Relaxed structures from a DFT study of these cases:
- a 2-atom Mo cluster on bare β-Si3N4(0001)
- a single Mo adatom on bare β-Si3N4(0001)
- a 3-atom Mo cluster on bare β-Si3N4(0001)
- a 4-atom Mo cluster on bare β-Si3N4(0001)
- a 5-atom Mo cluster on bare β-Si3N4(0001)
- a 6-atom Mo cluster on bare β-Si3N4(0001)

They can include metastable forms and reference structures, such as a clean host or a free molecule. Learned potentials proposed many of the starting structures, and made any amorphous part.

A slab (H18MoN60Si45, net moment 2 μB), relaxed in r2SCAN+rVV10 with the first 60 atoms held:
124
Lattice="13.1581 0 0 -6.5791 11.3953 0 0 0 25.8" pbc="T T F"
H 10.907 0.976 2
H 6.859 1.36 2
H 1.971 1.461 2
H 4.328 4.775 2
H 0.28 5.159 2
H 8.55 5.26 2
H -2.251 8.573 2
H 6.859 8.957 2
H 1.971 9.058 2
H 4.547 1.866 2.36
H -0.658 2.726 2.36
H 9.269 3.005 2.36
H -2.032 5.664 2.36
H 5.922 6.525 2.36
H 2.69 6.803 2.36
H 4.547 9.463 2.36
H -0.657 10.323 2.36
H -3.889 10.601 2.36
N 8.772 0 3.197
Si 10.487 0.212 3.197
Si 7.731 1.379 3.197
Si 1.52 2.207 3.197
N -0.204 2.392 3.197
N 4.609 2.426 3.197
N 8.752 2.779 3.197
N 2.193 3.798 3.197
Si 3.908 4.011 3.197
Si 1.152 5.177 3.197
Si 8.099 6.006 3.197
N -1.97 6.225 3.197
N 6.376 6.19 3.197
N 2.173 6.577 3.197
N -4.386 7.597 3.197
Si -2.672 7.809 3.197
Si 7.731 8.975 3.197
Si 1.52 9.804 3.197
N -0.204 9.989 3.197
N 4.609 10.023 3.197
N -4.406 10.375 3.197
N 4.386 0 4.649
N 10.985 1.02 4.649
N 1.97 1.372 4.649
N 6.782 1.406 4.649
Si 5.059 1.591 4.649
Si -1.152 2.42 4.649
Si 9.251 3.586 4.649
N -2.193 3.798 4.649
N 4.406 4.818 4.649
N 0.203 5.205 4.649
N 8.549 5.171 4.649
Si -1.52 5.39 4.649
Si 5.427 6.218 4.649
Si 2.672 7.384 4.649
N 4.386 7.597 4.649
N -2.173 8.617 4.649
N 1.97 8.969 4.649
N 6.782 9.003 4.649
Si 5.059 9.188 4.649
Si -1.152 10.017 4.649
Si -3.908 11.183 4.649
Si 10.466 0.181 6.04
Si 7.741 1.413 6.073
Si 1.506 2.218 6.091
N -0.227 2.354 6.11
N 4.668 2.423 6.116
N 8.736 2.827 6.119
N 2.204 3.81 6.101
Si 3.928 3.991 6.081
Si 1.17 5.198 6.072
Si 8.057 5.993 6.082
N 6.33 6.147 6.127
N -1.92 6.214 6.116
N 2.151 6.63 6.121
N 8.771 7.574 6.111
Si -2.667 7.778 6.071
Si 7.744 8.976 6.102
Si 1.483 9.796 6.073
N -0.237 9.934 6.121
N 4.638 10.021 6.118
N -4.406 10.391 6.095
N 2.167 11.388 6.101
N 10.794 1.087 7.47
N 2.073 1.453 7.506
N 0.231 5.069 7.538
N -2.29 8.639 7.547
N 6.811 8.879 7.533
Si -3.879 11.241 7.535
N 6.814 1.326 7.552
Si 5.077 1.589 7.644
Si -1.18 2.369 7.594
Si 9.263 3.605 7.649
N -2.169 3.783 7.636
N 4.296 4.837 7.57
N 8.603 5.224 7.558
Si -1.488 5.376 7.637
N 2.049 9.054 7.565
Si 5.123 9.194 7.622
Si -1.179 9.982 7.637
N -2.177 11.386 7.609
Si 5.397 6.213 7.665
Si 2.659 7.397 7.654
N 4.374 7.632 7.666
Si 10.416 0.065 8.74
Si 7.941 1.466 8.801
Si 3.804 3.749 8.797
Si 1.377 5.197 8.778
Si 7.929 6.168 8.806
Si -2.74 7.556 8.774
Si 1.309 9.947 8.794
N -4.612 10.472 8.884
N -0.263 1.932 8.955
N 4.646 2.407 9.041
N -1.911 6.209 9.029
N 6.346 6.179 9.049
N 2.142 6.585 9.029
N 4.908 10.262 8.998
Si 1.446 2.049 9.052
N 8.791 2.796 9.055
Si 7.656 9 9.092
N -0.265 9.958 9.052
N 2.13 3.729 9.262
N -4.379 7.597 9.267
N 2.191 11.379 9.257
Mo -6.217 11.302 9.653

A slab (H18MoN60Si45, net moment 2 μB), relaxed in PBEsol with the first 60 atoms held:
124
Lattice="13.1581 0 0 -6.5791 11.3953 0 0 0 25.8" pbc="T T F"
H 10.907 0.976 2
H 6.859 1.36 2
H 1.971 1.461 2
H 4.328 4.775 2
H 0.28 5.159 2
H 8.55 5.26 2
H -2.251 8.573 2
H 6.859 8.957 2
H 1.971 9.058 2
H 4.547 1.866 2.36
H -0.658 2.726 2.36
H 9.269 3.005 2.36
H -2.032 5.664 2.36
H 5.922 6.525 2.36
H 2.69 6.803 2.36
H 4.547 9.463 2.36
H -0.657 10.323 2.36
H -3.889 10.601 2.36
N 8.772 0 3.197
Si 10.487 0.212 3.197
Si 7.731 1.379 3.197
Si 1.52 2.207 3.197
N -0.204 2.392 3.197
N 4.609 2.426 3.197
N 8.752 2.779 3.197
N 2.193 3.798 3.197
Si 3.908 4.011 3.197
Si 1.152 5.177 3.197
Si 8.099 6.006 3.197
N -1.97 6.225 3.197
N 6.376 6.19 3.197
N 2.173 6.577 3.197
N -4.386 7.597 3.197
Si -2.672 7.809 3.197
Si 7.731 8.975 3.197
Si 1.52 9.804 3.197
N -0.204 9.989 3.197
N 4.609 10.023 3.197
N -4.406 10.375 3.197
N 4.386 0 4.649
N 10.985 1.02 4.649
N 1.97 1.372 4.649
N 6.782 1.406 4.649
Si 5.059 1.591 4.649
Si -1.152 2.42 4.649
Si 9.251 3.586 4.649
N -2.193 3.798 4.649
N 4.406 4.818 4.649
N 0.203 5.205 4.649
N 8.549 5.171 4.649
Si -1.52 5.39 4.649
Si 5.427 6.218 4.649
Si 2.672 7.384 4.649
N 4.386 7.597 4.649
N -2.173 8.617 4.649
N 1.97 8.969 4.649
N 6.782 9.003 4.649
Si 5.059 9.188 4.649
Si -1.152 10.017 4.649
Si -3.908 11.183 4.649
Si 10.462 0.184 6.047
Si 7.735 1.413 6.083
Si 1.512 2.218 6.098
N -0.223 2.354 6.114
N 4.671 2.425 6.124
N 8.732 2.829 6.125
N 2.206 3.813 6.111
Si 3.932 3.997 6.091
Si 1.167 5.197 6.079
Si 8.059 5.988 6.092
N 6.328 6.143 6.135
N -1.919 6.216 6.122
N 2.148 6.632 6.127
N 8.772 7.571 6.123
Si -2.667 7.783 6.078
Si 7.739 8.971 6.11
Si 1.486 9.793 6.082
N -0.237 9.931 6.128
N 4.637 10.023 6.123
N -4.409 10.388 6.101
N 2.163 11.388 6.112
N 10.783 1.105 7.472
N 2.091 1.458 7.514
N 0.222 5.061 7.544
N 6.803 8.858 7.539
Si -3.884 11.234 7.547
N 6.807 1.321 7.565
Si -1.172 2.372 7.6
N 4.294 4.845 7.585
N 8.609 5.22 7.572
Si -1.497 5.384 7.648
N -2.293 8.65 7.556
N 2.061 9.051 7.574
Si 5.118 9.2 7.629
Si -1.17 9.986 7.649
N -2.178 11.385 7.628
Si 5.066 1.595 7.658
Si 9.264 3.593 7.661
N -2.167 3.784 7.651
Si 5.406 6.221 7.679
Si 2.657 7.385 7.666
N 4.371 7.635 7.683
Si 10.431 0.088 8.761
Si 7.946 1.456 8.814
Si 3.788 3.745 8.806
Si 1.376 5.188 8.786
Si 7.936 6.178 8.819
Si -2.747 7.557 8.781
Si 1.316 9.951 8.803
N -4.647 10.481 8.899
N -0.267 1.892 8.962
N 4.944 10.284 9.01
Si 1.455 2.019 9.074
N 4.641 2.403 9.072
N 8.805 2.788 9.084
N -1.912 6.207 9.055
N 6.346 6.196 9.078
N 2.143 6.582 9.055
Si 7.623 8.993 9.117
N -0.264 9.964 9.079
N 2.115 3.716 9.293
N -4.38 7.609 9.301
N 2.202 11.375 9.292
Mo -6.243 11.299 9.657

A slab (H18MoN60Si45, net moment 2 μB), relaxed in rev-vdW-DF2 with the first 60 atoms held:
124
Lattice="13.1581 0 0 -6.5791 11.3953 0 0 0 25.8" pbc="T T F"
H 10.907 0.976 2
H 6.859 1.36 2
H 1.971 1.461 2
H 4.328 4.775 2
H 0.28 5.159 2
H 8.55 5.26 2
H -2.251 8.573 2
H 6.859 8.957 2
H 1.971 9.058 2
H 4.547 1.866 2.36
H -0.658 2.726 2.36
H 9.269 3.005 2.36
H -2.032 5.664 2.36
H 5.922 6.525 2.36
H 2.69 6.803 2.36
H 4.547 9.463 2.36
H -0.657 10.323 2.36
H -3.889 10.601 2.36
N 8.772 0 3.197
Si 10.487 0.212 3.197
Si 7.731 1.379 3.197
Si 1.52 2.207 3.197
N -0.204 2.392 3.197
N 4.609 2.426 3.197
N 8.752 2.779 3.197
N 2.193 3.798 3.197
Si 3.908 4.011 3.197
Si 1.152 5.177 3.197
Si 8.099 6.006 3.197
N -1.97 6.225 3.197
N 6.376 6.19 3.197
N 2.173 6.577 3.197
N -4.386 7.597 3.197
Si -2.672 7.809 3.197
Si 7.731 8.975 3.197
Si 1.52 9.804 3.197
N -0.204 9.989 3.197
N 4.609 10.023 3.197
N -4.406 10.375 3.197
N 4.386 0 4.649
N 10.985 1.02 4.649
N 1.97 1.372 4.649
N 6.782 1.406 4.649
Si 5.059 1.591 4.649
Si -1.152 2.42 4.649
Si 9.251 3.586 4.649
N -2.193 3.798 4.649
N 4.406 4.818 4.649
N 0.203 5.205 4.649
N 8.549 5.171 4.649
Si -1.52 5.39 4.649
Si 5.427 6.218 4.649
Si 2.672 7.384 4.649
N 4.386 7.597 4.649
N -2.173 8.617 4.649
N 1.97 8.969 4.649
N 6.782 9.003 4.649
Si 5.059 9.188 4.649
Si -1.152 10.017 4.649
Si -3.908 11.183 4.649
Si 10.466 0.186 6.054
Si 7.736 1.414 6.088
Si 1.511 2.215 6.105
N -0.226 2.351 6.121
N 4.671 2.423 6.129
N 8.734 2.83 6.131
N 2.205 3.811 6.111
Si 3.932 3.996 6.096
Si 1.168 5.197 6.085
Si 8.059 5.988 6.097
N 6.328 6.144 6.14
N -1.917 6.214 6.129
N 2.15 6.634 6.133
N 8.771 7.572 6.123
Si -2.666 7.782 6.085
Si 7.738 8.974 6.117
Si 1.485 9.794 6.087
N -0.239 9.932 6.134
N 4.641 10.022 6.129
N -4.409 10.392 6.108
N 2.165 11.389 6.112
N 10.786 1.097 7.488
N 2.082 1.459 7.53
N 6.811 1.326 7.576
Si -1.173 2.369 7.612
N 4.295 4.842 7.593
N 0.231 5.066 7.558
N 8.605 5.221 7.582
N -2.292 8.642 7.569
N 6.81 8.867 7.557
N 2.052 9.056 7.587
Si 5.121 9.201 7.64
Si -3.886 11.236 7.56
N -2.179 11.386 7.634
Si 5.071 1.595 7.667
Si 9.263 3.597 7.669
N -2.166 3.785 7.657
Si -1.488 5.383 7.659
Si 5.404 6.217 7.688
Si 2.655 7.394 7.676
N 4.373 7.635 7.689
Si -1.174 9.982 7.659
Si 10.426 0.092 8.789
Si 7.926 1.465 8.849
Si 3.807 3.759 8.841
Si 1.366 5.201 8.821
Si -2.732 7.562 8.816
Si 1.314 9.935 8.84
Si 7.937 6.157 8.852
N -4.633 10.477 8.922
N -0.266 1.911 8.985
N 4.929 10.278 9.029
Si 1.457 2.032 9.099
N 4.646 2.402 9.086
N 8.808 2.789 9.098
N -1.903 6.203 9.072
N 6.343 6.189 9.092
N 2.144 6.594 9.073
Si 7.631 8.992 9.141
N -0.271 9.963 9.095
N 2.125 3.729 9.31
N -4.376 7.598 9.315
N 2.192 11.377 9.308
Mo -6.234 11.303 9.702

A slab (H18Mo2N60Si45), relaxed in r2SCAN+rVV10 with the first 60 atoms held:
125
Lattice="13.1581 0 0 -6.5791 11.3953 0 0 0 25.8" pbc="T T F"
H 10.907 0.976 2
H 6.859 1.36 2
H 1.971 1.461 2
H 4.328 4.775 2
H 0.28 5.159 2
H 8.55 5.26 2
H -2.251 8.573 2
H 6.859 8.957 2
H 1.971 9.058 2
H 4.547 1.866 2.36
H -0.658 2.726 2.36
H 9.269 3.005 2.36
H -2.032 5.664 2.36
H 5.922 6.525 2.36
H 2.69 6.803 2.36
H 4.547 9.463 2.36
H -0.657 10.323 2.36
H -3.889 10.601 2.36
N 8.772 0 3.197
Si 10.487 0.212 3.197
Si 7.731 1.379 3.197
Si 1.52 2.207 3.197
N -0.204 2.392 3.197
N 4.609 2.426 3.197
N 8.752 2.779 3.197
N 2.193 3.798 3.197
Si 3.908 4.011 3.197
Si 1.152 5.177 3.197
Si 8.099 6.006 3.197
N -1.97 6.225 3.197
N 6.376 6.19 3.197
N 2.173 6.577 3.197
N -4.386 7.597 3.197
Si -2.672 7.809 3.197
Si 7.731 8.975 3.197
Si 1.52 9.804 3.197
N -0.204 9.989 3.197
N 4.609 10.023 3.197
N -4.406 10.375 3.197
N 4.386 0 4.649
N 10.985 1.02 4.649
N 1.97 1.372 4.649
N 6.782 1.406 4.649
Si 5.059 1.591 4.649
Si -1.152 2.42 4.649
Si 9.251 3.586 4.649
N -2.193 3.798 4.649
N 4.406 4.818 4.649
N 0.203 5.205 4.649
N 8.549 5.171 4.649
Si -1.52 5.39 4.649
Si 5.427 6.218 4.649
Si 2.672 7.384 4.649
N 4.386 7.597 4.649
N -2.173 8.617 4.649
N 1.97 8.969 4.649
N 6.782 9.003 4.649
Si 5.059 9.188 4.649
Si -1.152 10.017 4.649
Si -3.908 11.183 4.649
Si 10.48 0.19 6.067
Si 7.731 1.409 6.114
Si 1.5 2.204 6.076
N -0.221 2.333 6.107
N 4.632 2.415 6.102
N 8.764 2.795 6.097
N 2.183 3.798 6.12
Si 3.909 3.989 6.093
Si 1.173 5.208 6.071
Si 8.09 6.005 6.103
N -1.919 6.223 6.109
N 6.358 6.174 6.098
N 2.162 6.628 6.12
N -4.375 7.599 6.121
Si -2.651 7.786 6.077
Si 7.746 8.99 6.072
Si 1.477 9.799 6.078
N -0.245 9.959 6.124
N 4.653 10.022 6.113
N -4.433 10.418 6.114
N 2.17 11.39 6.133
N 10.869 1.049 7.529
Si 9.344 3.62 7.532
N -2.125 3.795 7.545
N 4.288 4.865 7.532
N 0.239 5.148 7.537
N 8.653 5.203 7.518
Si 5.371 6.239 7.544
N 6.809 8.866 7.544
N 2.032 1.442 7.564
N 6.804 1.444 7.606
Si 5.042 1.574 7.602
Si -1.155 2.377 7.62
Si -1.483 5.387 7.62
Si 2.662 7.415 7.648
N 4.383 7.626 7.628
N -2.253 8.61 7.566
N 2.008 9.036 7.558
Si 5.092 9.204 7.64
Si -3.931 11.189 7.645
N -2.211 11.391 7.612
Si -1.183 9.998 7.653
Si 1.305 2.368 8.787
Si 1.327 5.279 8.814
Si -2.735 7.541 8.802
Si 7.98 8.967 8.771
Si 1.34 9.99 8.796
Si 3.85 11.384 8.774
N 4.641 2.547 8.927
N 6.42 5.915 8.861
N -0.273 2.315 9.044
N 8.857 2.816 8.951
N -1.927 6.174 9.04
N -0.242 10.012 9.044
N 4.668 10.032 9.034
N -4.412 10.354 9.02
Si 7.793 1.496 9.072
Si 3.816 4.037 9.064
Si 8.129 5.802 9.093
N 2.192 6.606 9.051
Mo 6.164 3.969 9.202
N 8.78 0.014 9.265
N 2.095 3.811 9.305
N 8.76 7.513 9.277
Mo 7.817 3.546 10.559

A slab (H18Mo2N60Si45, net moment 2 μB), relaxed in r2SCAN+rVV10 with the first 60 atoms held:
125
Lattice="13.1581 0 0 -6.5791 11.3953 0 0 0 25.8" pbc="T T F"
H 10.907 0.976 2
H 6.859 1.36 2
H 1.971 1.461 2
H 4.328 4.775 2
H 0.28 5.159 2
H 8.55 5.26 2
H -2.251 8.573 2
H 6.859 8.957 2
H 1.971 9.058 2
H 4.547 1.866 2.36
H -0.658 2.726 2.36
H 9.269 3.005 2.36
H -2.032 5.664 2.36
H 5.922 6.525 2.36
H 2.69 6.803 2.36
H 4.547 9.463 2.36
H -0.657 10.323 2.36
H -3.889 10.601 2.36
N 8.772 0 3.197
Si 10.487 0.212 3.197
Si 7.731 1.379 3.197
Si 1.52 2.207 3.197
N -0.204 2.392 3.197
N 4.609 2.426 3.197
N 8.752 2.779 3.197
N 2.193 3.798 3.197
Si 3.908 4.011 3.197
Si 1.152 5.177 3.197
Si 8.099 6.006 3.197
N -1.97 6.225 3.197
N 6.376 6.19 3.197
N 2.173 6.577 3.197
N -4.386 7.597 3.197
Si -2.672 7.809 3.197
Si 7.731 8.975 3.197
Si 1.52 9.804 3.197
N -0.204 9.989 3.197
N 4.609 10.023 3.197
N -4.406 10.375 3.197
N 4.386 0 4.649
N 10.985 1.02 4.649
N 1.97 1.372 4.649
N 6.782 1.406 4.649
Si 5.059 1.591 4.649
Si -1.152 2.42 4.649
Si 9.251 3.586 4.649
N -2.193 3.798 4.649
N 4.406 4.818 4.649
N 0.203 5.205 4.649
N 8.549 5.171 4.649
Si -1.52 5.39 4.649
Si 5.427 6.218 4.649
Si 2.672 7.384 4.649
N 4.386 7.597 4.649
N -2.173 8.617 4.649
N 1.97 8.969 4.649
N 6.782 9.003 4.649
Si 5.059 9.188 4.649
Si -1.152 10.017 4.649
Si -3.908 11.183 4.649
Si 10.498 0.194 6.075
Si 7.748 1.388 6.091
Si 1.498 2.215 6.072
N -0.23 2.349 6.115
N 4.632 2.421 6.096
N 8.746 2.804 6.102
N 2.185 3.808 6.121
Si 3.913 4.006 6.106
Si 1.16 5.206 6.077
Si 8.081 6 6.113
N -1.924 6.203 6.124
N 6.36 6.19 6.096
N 2.151 6.622 6.11
N -4.368 7.589 6.126
Si -2.644 7.777 6.078
Si 7.754 8.985 6.066
Si 1.483 9.804 6.072
N -0.241 9.954 6.119
N 4.669 10.034 6.109
N -4.427 10.417 6.113
N 2.197 11.383 6.118
N 6.8 1.271 7.527
N 2.07 1.463 7.543
Si 5.076 1.531 7.534
N 4.325 4.888 7.528
Si 5.361 6.273 7.528
N 6.818 8.889 7.53
N 2.003 9.022 7.541
N 10.883 1.039 7.561
Si -1.156 2.395 7.644
Si 9.253 3.593 7.598
N 10.963 3.781 7.622
N 0.242 5.133 7.564
N 8.533 5.194 7.592
Si 2.662 7.409 7.623
N 4.364 7.65 7.557
N -2.244 8.619 7.556
Si 5.102 9.204 7.622
Si -1.172 9.998 7.646
Si -3.94 11.205 7.639
N -2.217 11.383 7.629
Si -1.496 5.368 7.653
Si 1.383 2.412 8.77
N 4.842 2.612 8.847
Si 1.407 5.244 8.801
Si -2.733 7.567 8.798
Si -5.193 9.037 8.77
Si 1.348 9.912 8.812
Si 3.875 11.343 8.784
N 8.563 2.782 8.923
N 6.325 6.256 8.947
N -0.2 2.382 9.023
N -1.964 6.184 9.045
N 2.207 6.617 9.037
N -0.234 10.001 9.047
N 4.705 10 9.043
N -4.445 10.429 9.034
Si 7.729 1.287 9.062
Si 4.038 4.132 9.112
Si 8.024 5.966 9.1
Mo 6.601 3.351 9.29
N 2.251 3.811 9.273
N -4.39 7.601 9.261
N 2.23 11.318 9.296
Mo 5.991 5.139 10.547

A slab (H18Mo2N60Si45), relaxed in r2SCAN+rVV10 with the first 60 atoms held:
125
Lattice="13.1581 0 0 -6.5791 11.3953 0 0 0 25.8" pbc="T T F"
H 10.907 0.976 2
H 6.859 1.36 2
H 1.971 1.461 2
H 4.328 4.775 2
H 0.28 5.159 2
H 8.55 5.26 2
H -2.251 8.573 2
H 6.859 8.957 2
H 1.971 9.058 2
H 4.547 1.866 2.36
H -0.658 2.726 2.36
H 9.269 3.005 2.36
H -2.032 5.664 2.36
H 5.922 6.525 2.36
H 2.69 6.803 2.36
H 4.547 9.463 2.36
H -0.657 10.323 2.36
H -3.889 10.601 2.36
N 8.772 0 3.197
Si 10.487 0.212 3.197
Si 7.731 1.379 3.197
Si 1.52 2.207 3.197
N -0.204 2.392 3.197
N 4.609 2.426 3.197
N 8.752 2.779 3.197
N 2.193 3.798 3.197
Si 3.908 4.011 3.197
Si 1.152 5.177 3.197
Si 8.099 6.006 3.197
N -1.97 6.225 3.197
N 6.376 6.19 3.197
N 2.173 6.577 3.197
N -4.386 7.597 3.197
Si -2.672 7.809 3.197
Si 7.731 8.975 3.197
Si 1.52 9.804 3.197
N -0.204 9.989 3.197
N 4.609 10.023 3.197
N -4.406 10.375 3.197
N 4.386 0 4.649
N 10.985 1.02 4.649
N 1.97 1.372 4.649
N 6.782 1.406 4.649
Si 5.059 1.591 4.649
Si -1.152 2.42 4.649
Si 9.251 3.586 4.649
N -2.193 3.798 4.649
N 4.406 4.818 4.649
N 0.203 5.205 4.649
N 8.549 5.171 4.649
Si -1.52 5.39 4.649
Si 5.427 6.218 4.649
Si 2.672 7.384 4.649
N 4.386 7.597 4.649
N -2.173 8.617 4.649
N 1.97 8.969 4.649
N 6.782 9.003 4.649
Si 5.059 9.188 4.649
Si -1.152 10.017 4.649
Si -3.908 11.183 4.649
Si 10.487 0.201 6.076
Si 7.746 1.388 6.099
Si 1.509 2.213 6.076
N -0.216 2.344 6.106
N 4.601 2.405 6.086
N 8.775 2.781 6.086
N 2.188 3.818 6.136
Si 3.908 3.993 6.1
Si 1.164 5.219 6.084
Si 8.083 6.015 6.1
N -1.922 6.204 6.123
N 6.362 6.208 6.086
N 2.168 6.629 6.123
N -4.367 7.591 6.137
Si -2.641 7.778 6.084
Si 7.74 8.982 6.076
Si 1.477 9.793 6.084
N -0.246 9.958 6.123
N 4.657 10.037 6.106
N -4.442 10.41 6.106
N 2.178 11.381 6.136
N 10.864 1.076 7.542
N 2.078 1.449 7.542
N 6.767 1.496 7.537
N 4.492 4.787 7.538
N 8.479 5.112 7.537
N 6.794 8.872 7.543
Si 5.005 1.517 7.566
Si -1.127 2.383 7.635
Si 9.342 3.577 7.566
N -2.136 3.787 7.601
N 0.26 5.146 7.572
Si 5.39 6.302 7.567
N 4.368 7.652 7.601
N -2.252 8.597 7.572
N 1.992 9.047 7.572
Si 5.078 9.228 7.635
Si -3.952 11.179 7.635
N -2.232 11.352 7.601
Si -1.469 5.381 7.653
Si 2.654 7.432 7.654
Si -1.185 9.977 7.653
Mo 6.579 3.799 7.966
Si 10.386 0.011 8.779
Si 1.393 2.394 8.78
Si 1.433 5.221 8.81
Si -2.773 7.543 8.81
Si 7.955 8.991 8.78
Si 1.339 10.026 8.809
N 4.838 2.563 8.873
N 8.521 2.908 8.873
N 6.38 5.925 8.873
N -0.191 2.349 9.02
N -1.992 6.163 9.038
N 2.238 6.588 9.038
N -0.247 10.04 9.038
N 4.637 10.056 9.02
N -4.45 10.386 9.02
Si 7.606 1.512 9.22
Si 4.084 4.052 9.225
Si 8.047 5.831 9.223
N 8.747 0.062 9.279
N 2.257 3.788 9.279
N 8.731 7.546 9.279
Mo 6.581 3.795 10.039

A slab (H18Mo2N60Si45), relaxed in PBEsol with the first 60 atoms held:
125
Lattice="13.1581 0 0 -6.5791 11.3953 0 0 0 25.8" pbc="T T F"
H 10.907 0.976 2
H 6.859 1.36 2
H 1.971 1.461 2
H 4.328 4.775 2
H 0.28 5.159 2
H 8.55 5.26 2
H -2.251 8.573 2
H 6.859 8.957 2
H 1.971 9.058 2
H 4.547 1.866 2.36
H -0.658 2.726 2.36
H 9.269 3.005 2.36
H -2.032 5.664 2.36
H 5.922 6.525 2.36
H 2.69 6.803 2.36
H 4.547 9.463 2.36
H -0.657 10.323 2.36
H -3.889 10.601 2.36
N 8.772 0 3.197
Si 10.487 0.212 3.197
Si 7.731 1.379 3.197
Si 1.52 2.207 3.197
N -0.204 2.392 3.197
N 4.609 2.426 3.197
N 8.752 2.779 3.197
N 2.193 3.798 3.197
Si 3.908 4.011 3.197
Si 1.152 5.177 3.197
Si 8.099 6.006 3.197
N -1.97 6.225 3.197
N 6.376 6.19 3.197
N 2.173 6.577 3.197
N -4.386 7.597 3.197
Si -2.672 7.809 3.197
Si 7.731 8.975 3.197
Si 1.52 9.804 3.197
N -0.204 9.989 3.197
N 4.609 10.023 3.197
N -4.406 10.375 3.197
N 4.386 0 4.649
N 10.985 1.02 4.649
N 1.97 1.372 4.649
N 6.782 1.406 4.649
Si 5.059 1.591 4.649
Si -1.152 2.42 4.649
Si 9.251 3.586 4.649
N -2.193 3.798 4.649
N 4.406 4.818 4.649
N 0.203 5.205 4.649
N 8.549 5.171 4.649
Si -1.52 5.39 4.649
Si 5.427 6.218 4.649
Si 2.672 7.384 4.649
N 4.386 7.597 4.649
N -2.173 8.617 4.649
N 1.97 8.969 4.649
N 6.782 9.003 4.649
Si 5.059 9.188 4.649
Si -1.152 10.017 4.649
Si -3.908 11.183 4.649
Si 10.476 0.196 6.075
Si 7.723 1.413 6.123
Si 1.507 2.199 6.086
N -0.216 2.327 6.111
N 4.628 2.415 6.106
N 8.768 2.791 6.102
N 2.183 3.798 6.135
Si 3.911 3.995 6.101
Si 1.171 5.207 6.079
Si 8.093 6.001 6.109
N -1.917 6.225 6.114
N 6.361 6.175 6.102
N 2.161 6.629 6.126
N -4.374 7.599 6.139
Si -2.65 7.791 6.086
Si 7.741 8.987 6.081
Si 1.479 9.794 6.088
N -0.246 9.957 6.132
N 4.651 10.027 6.117
N -4.434 10.416 6.118
N 2.163 11.391 6.154
N 10.864 1.064 7.535
Si 9.357 3.607 7.542
N -2.111 3.795 7.542
N 4.291 4.872 7.542
N 0.237 5.149 7.548
N 8.66 5.192 7.523
N 2.044 1.434 7.575
N 6.795 1.477 7.625
Si 5.021 1.58 7.616
Si -1.14 2.379 7.628
Si -1.488 5.393 7.629
Si 5.382 6.248 7.558
N 4.382 7.631 7.639
N -2.25 8.61 7.581
N 6.798 8.858 7.552
N 2.011 9.033 7.573
Si 5.08 9.214 7.65
N -2.211 11.386 7.62
Si 2.664 7.405 7.66
Si -1.176 9.998 7.666
Si -3.932 11.171 7.655
Si 10.424 0.002 8.787
Si 1.314 2.37 8.797
Si 1.328 5.272 8.831
Si -2.747 7.531 8.814
Si 7.981 8.943 8.777
Si 1.344 10.007 8.806
N 6.419 5.915 8.883
N 4.619 2.544 8.952
N 8.888 2.827 8.984
N -4.4 10.332 9.042
Si 7.804 1.52 9.085
N -0.272 2.31 9.068
Mo 6.168 3.943 9.14
Si 3.819 4.064 9.094
Si 8.129 5.768 9.102
N -1.936 6.158 9.068
N 2.216 6.594 9.079
N -0.244 10.031 9.071
N 4.657 10.034 9.059
N 8.776 0.032 9.304
N 2.095 3.809 9.347
N 8.751 7.488 9.313
Mo 7.748 3.533 10.554
